Relaxed structures: In0.8125Al0.1875As0.625Sb0.375/Al0.625Ga0.375Sb on AlSb(001)

Each layer is strained to the substrate's lattice, and an alloy is one quasirandom cell.

Bulk In0.8125Al0.1875As0.625Sb0.375, strained in its (001) plane (3 Al, 10 As, 13 In and 6 Sb atoms), relaxed in r2SCAN+rVV10:
32
Lattice="8.7186 0 0 0 8.7186 0 0 0 12.3559" pbc="T T T"
Al 0.01 4.337 0.56
In 8.647 0.011 0.696
In 4.34 4.333 0.748
In 4.466 0.024 0.873
Sb 6.666 4.346 2.246
Sb 2.043 4.36 2.276
Sb 2.144 0 2.403
As 6.609 0.007 2.381
In 6.583 2.121 3.937
In 6.583 6.594 3.941
In 2.132 2.223 4.054
In 2.136 6.498 4.059
As 4.39 2.163 5.442
As 8.675 2.263 5.546
As 4.383 6.564 5.468
As 8.687 6.467 5.568
In 4.447 4.351 6.926
Al 8.627 4.353 6.881
In 0.003 0.019 6.97
In 4.338 0.021 7.023
Sb 2.064 4.275 8.445
As 6.669 4.356 8.359
As 2.124 0.1 8.542
As 6.57 8.717 8.465
In 6.663 2.206 9.912
In 6.67 6.505 9.905
Al 2.04 2.097 10.007
In 2.059 6.616 10.008
Sb 4.297 2.142 11.42
As 0.064 2.232 11.524
Sb 4.398 6.572 11.504
As 8.688 6.47 11.609

A superlattice of the two layers (21 Al, 15 As, 7 Ga, 20 In and 33 Sb atoms), relaxed in r2SCAN:
96
Lattice="8.7186 0 0 0 8.7186 0 0 0 36.9168" pbc="T T T"
In 4.35 4.367 0.671
Al 8.704 4.367 0.687
In 4.447 8.716 0.816
In 8.634 8.716 0.773
Sb 2.091 4.369 2.286
Sb 6.604 4.377 2.292
Sb 2.164 0 2.417
As 6.556 8.709 2.394
In 6.55 2.119 3.943
In 6.551 6.608 3.992
In 2.151 2.227 4.064
In 2.153 6.501 4.079
As 4.386 2.165 5.479
As 8.67 2.263 5.53
As 4.37 6.57 5.525
As 8.69 6.471 5.572
Al 8.626 4.351 6.879
In 0.001 0.026 6.976
In 4.442 4.35 6.965
In 4.333 0.029 7.062
As 6.68 4.354 8.368
As 6.576 0 8.483
Sb 2.051 4.272 8.46
As 2.113 0.1 8.564
In 6.664 2.211 9.927
In 6.671 6.5 9.917
Al 2.03 2.096 10.02
In 2.057 6.612 10.026
Sb 4.294 2.153 11.422
As 0.064 2.23 11.539
Sb 4.401 6.56 11.519
As 8.686 6.472 11.627
Al 0.015 4.335 12.921
In 8.651 0.012 13.076
In 4.334 4.326 13.133
In 4.494 0.031 13.217
Sb 6.678 4.329 14.609
Sb 2.174 0 14.741
Sb 2.029 4.353 14.659
As 6.608 0.017 14.758
In 6.584 2.13 16.331
In 6.581 6.578 16.285
In 2.147 2.199 16.416
In 2.15 6.513 16.408
As 4.386 2.185 17.848
As 4.394 6.525 17.831
As 8.701 2.164 17.938
As 8.692 6.548 17.915
Al 4.37 8.712 19.118
Ga 4.393 4.359 19.162
Al 8.702 4.361 19.169
Al 8.716 8.711 19.196
Sb 2.198 4.361 20.661
Sb 6.537 4.359 20.709
Sb 2.204 8.712 20.679
Sb 6.522 8.715 20.692
Al 2.195 2.182 22.204
Al 6.53 2.173 22.224
Al 2.195 6.532 22.211
Al 6.53 6.542 22.227
Sb 0.006 2.186 23.737
Sb 0.005 6.53 23.74
Sb 4.359 2.179 23.76
Sb 4.36 6.537 23.764
Al 0.003 0 25.27
Ga 4.363 0 25.278
Ga 4.362 4.358 25.276
Ga 8.717 4.358 25.267
Sb 2.19 0 26.794
Sb 6.533 0 26.804
Sb 2.181 4.359 26.782
Sb 6.539 4.359 26.793
Al 2.186 2.184 28.314
Ga 6.532 2.185 28.319
Al 2.186 6.535 28.314
Ga 6.532 6.533 28.319
Sb 8.714 2.186 29.832
Sb 8.714 6.534 29.832
Sb 4.364 2.186 29.854
Sb 4.364 6.534 29.856
Al 4.365 0.002 31.395
Al 8.711 0.001 31.352
Al 0.003 4.359 31.372
Ga 4.356 4.359 31.377
Sb 2.156 0.004 32.903
Sb 6.559 0.003 32.912
Sb 2.186 4.359 32.92
Sb 6.533 4.36 32.89
Al 6.55 2.192 34.435
Al 6.55 6.531 34.429
Al 2.162 2.17 34.461
Al 2.162 6.553 34.452
Sb 4.37 2.141 35.935
Sb 4.368 6.583 35.926
Sb 8.7 2.244 36.006
Sb 8.702 6.479 35.995
